Relaxed structures: P63/mmc MoS2(0001) on R-3c LaAlO3(0001)

6 cells of MoS2(0001) on 2 of LaAlO3(0001), with [1-100] along [2-1-10]; the film is strained by −2.7% and −2.7% in the plane and +1.8% along its normal. The learned potential PET-MAD placed the film on the substrate, for up to three pairs of terminations. DFT then relaxed up to 6 Å on each side of the interface, with the rest of the substrate held and the rest of the film rigid, and the same atoms of each slab alone.

The strained slab of P63/mmc MoS2(0001) alone (24 Mo and 48 S atoms), relaxed in r2SCAN+rVV10:
72
Lattice="-2.6748 4.6329 0 -8.0244 -4.6329 0 0 0 35.84" pbc="T T F"
S -6.171 -1.7 6.981
S -8.846 -0.155 6.981
S -3.497 -0.155 6.982
S -6.171 1.39 6.981
S -0.821 1.39 6.981
S -3.496 2.934 6.982
Mo -7.955 -1.701 8.564
Mo -5.281 -0.157 8.564
Mo -7.955 1.388 8.564
Mo -2.606 1.388 8.563
Mo -5.28 2.932 8.564
Mo -2.606 4.476 8.563
S -6.173 -1.7 10.145
S -8.846 -0.154 10.145
S -3.498 -0.155 10.146
S -6.171 1.389 10.145
S -0.822 1.388 10.145
S -3.496 2.934 10.145
S -7.952 -1.697 13.186
S -5.277 -0.152 13.186
S -7.952 1.392 13.186
S -2.602 1.392 13.186
S -5.277 2.936 13.186
S -2.602 4.481 13.186
Mo -6.169 -1.697 14.768
Mo -8.844 -0.153 14.768
Mo -3.495 -0.153 14.768
Mo -6.169 1.391 14.768
Mo -0.82 1.391 14.768
Mo -3.495 2.936 14.768
S -7.952 -1.697 16.35
S -5.277 -0.153 16.35
S -7.952 1.391 16.35
S -2.602 1.391 16.35
S -5.277 2.936 16.35
S -2.602 4.48 16.35
S -6.167 -1.696 19.49
S -8.842 -0.152 19.49
S -3.493 -0.152 19.49
S -6.167 1.393 19.49
S -0.818 1.393 19.49
S -3.493 2.937 19.49
Mo -7.951 -1.695 21.071
Mo -5.276 -0.15 21.071
Mo -7.951 1.394 21.071
Mo -2.601 1.394 21.071
Mo -5.276 2.938 21.071
Mo -2.601 4.483 21.071
S -6.168 -1.695 22.653
S -8.842 -0.15 22.653
S -3.493 -0.15 22.653
S -6.168 1.394 22.653
S -0.818 1.394 22.653
S -3.493 2.938 22.653
S -7.953 -1.695 25.695
S -5.279 -0.151 25.695
S -7.953 1.394 25.695
S -2.604 1.394 25.695
S -5.279 2.938 25.695
S -2.604 4.482 25.695
Mo -6.172 -1.695 27.276
Mo -8.847 -0.151 27.276
Mo -3.498 -0.151 27.276
Mo -6.172 1.393 27.276
Mo -0.823 1.393 27.276
Mo -3.498 2.938 27.276
S -7.953 -1.695 28.859
S -5.279 -0.151 28.859
S -7.953 1.394 28.859
S -2.604 1.394 28.859
S -5.279 2.938 28.859
S -2.604 4.482 28.859
